Relaxed point defects in FeSi (Pnma)

Each is one defect in a periodic cell, named by the atoms that it adds and removes. Nearby atoms may have rearranged, and its site needn't be the most stable one. Unless it was free, the lattice is the bulk crystal's, which may come from another functional.

Sb in place of one Fe atom (Fe31SbSi32, net moment 3 μB), relaxed in r2SCAN:
64
Lattice="-5.4133 5.8913 -5.9966 10.8266 0 11.9932 0.0368 0 -12.0268" pbc="T T T"
Fe -2.593 5.102 -13.875
Si -1.683 3.628 -12.339
Si -3.66 5.101 -11.705
Sb 0.073 0.736 -10.904
Fe 0.085 3.723 -10.877
Fe -2.687 3.717 -10.162
Si -0.96 5.195 -9.435
Si -1.055 2.499 -9.187
Si 1.026 3.652 -8.649
Si 1.211 0.736 -8.353
Fe 2.821 2.262 -7.878
Fe -2.659 5.083 -7.886
Fe 2.688 5.092 -7.928
Fe -0.006 2.193 -7.157
Fe -0.067 5.145 -7.149
Si -1.681 3.537 -6.36
Si 3.671 0.736 -6.326
Si 3.73 3.736 -6.342
Si 1.753 2.263 -5.709
Si -3.563 4.919 -5.745
Si 1.752 5.166 -5.652
Fe 5.459 0.736 -4.906
Fe 5.498 3.641 -4.881
Fe 0.065 3.679 -4.884
Fe 0.145 0.736 -4.834
Fe 2.659 0.736 -4.166
Fe 2.727 3.647 -4.165
Fe -2.682 3.606 -4.12
Si -1.007 5.166 -3.477
Si 4.453 2.169 -3.438
Si -0.946 2.193 -3.333
Si 4.358 4.865 -3.191
Si 6.445 0.736 -2.688
Si 0.979 3.716 -2.657
Si 6.44 3.712 -2.653
Si 1.018 0.736 -2.532
Fe 2.754 2.281 -1.889
Fe 8.101 2.272 -1.932
Fe 2.623 5.234 -1.844
Fe 5.346 2.22 -1.152
Fe -0.108 5.182 -1.177
Fe 5.408 5.171 -1.161
Fe -0.016 2.231 -1.125
Si 9.025 0.736 -0.629
Si 3.732 3.827 -0.364
Si 3.622 0.736 -0.344
Si 7.165 2.198 0.345
Si 1.851 2.445 0.251
Si 1.697 5.231 0.366
Fe 5.466 0.736 1.059
Fe 5.478 3.685 1.113
Fe 2.642 0.736 1.826
Fe 8.25 0.736 1.854
Fe 2.731 3.758 1.876
Si 4.407 2.198 2.519
Si 4.468 5.171 2.664
Si 6.384 0.736 3.263
Si 6.392 3.648 3.34
Fe 8.036 2.13 4.153
Fe 5.305 2.182 4.82
Fe 5.397 5.133 4.871
Si 9.145 0.736 5.651
Si 7.111 2.133 6.363
Fe 8.183 0.736 7.861

Sb in place of one Si atom (Fe32SbSi31, net moment 0.5 μB), relaxed in r2SCAN:
64
Lattice="-5.4133 5.8913 -5.9966 10.8266 0 11.9932 0.0368 0 -12.0268" pbc="T T T"
Fe -2.589 5.014 -13.873
Si -1.69 3.63 -12.304
Si -3.647 5.133 -11.69
Fe 0.039 0.736 -10.942
Fe 0.107 3.711 -10.892
Fe -2.694 3.72 -10.135
Si -1.014 2.283 -9.454
Si -0.966 5.176 -9.415
Si 1.011 3.768 -8.653
Sb 1.071 0.736 -8.624
Fe 2.824 2.35 -7.877
Fe -2.715 5.161 -7.893
Fe 2.765 5.191 -7.875
Fe -0.042 5.186 -7.151
Fe -0.088 2.323 -7.097
Si 3.706 0.736 -6.389
Si -1.748 3.746 -6.327
Si 3.724 3.734 -6.307
Si 1.766 2.231 -5.693
Si -3.7 5.166 -5.644
Si 1.738 5.15 -5.643
Fe 0.097 0.736 -4.9
Fe 5.501 0.736 -4.911
Fe 0.072 3.667 -4.892
Fe 5.521 3.653 -4.896
Fe 2.715 0.736 -4.179
Fe 2.72 3.644 -4.138
Fe -2.686 3.702 -4.122
Si 4.399 5.081 -3.457
Si -0.976 2.205 -3.411
Si 4.447 2.188 -3.418
Si -0.945 5.154 -3.407
Si 6.423 0.736 -2.662
Si 6.424 3.596 -2.656
Si 0.985 0.736 -2.647
Si 0.984 3.67 -2.642
Fe 2.699 2.203 -1.897
Fe 8.179 2.173 -1.878
Fe 2.729 5.146 -1.864
Fe 5.372 2.178 -1.154
Fe -0.074 2.186 -1.143
Fe 5.325 5.041 -1.101
Fe -0.06 5.131 -1.132
Si 3.692 0.736 -0.373
Si 9.086 0.736 -0.323
Si 3.665 3.618 -0.331
Si 1.713 2.198 0.352
Si 7.151 2.214 0.354
Si 1.744 5.161 0.358
Fe 5.499 0.736 1.107
Fe 5.486 3.697 1.104
Fe 2.833 0.736 1.78
Fe 8.146 0.736 1.882
Fe 2.728 3.662 1.874
Si 4.468 2.21 2.589
Si 4.438 5.159 2.586
Si 6.403 0.736 3.371
Si 6.397 3.695 3.355
Fe 8.142 2.218 4.133
Fe 5.354 2.233 4.864
Fe 5.34 5.179 4.853
Si 9.109 0.736 5.656
Si 7.157 2.204 6.354
Fe 8.144 0.736 7.875
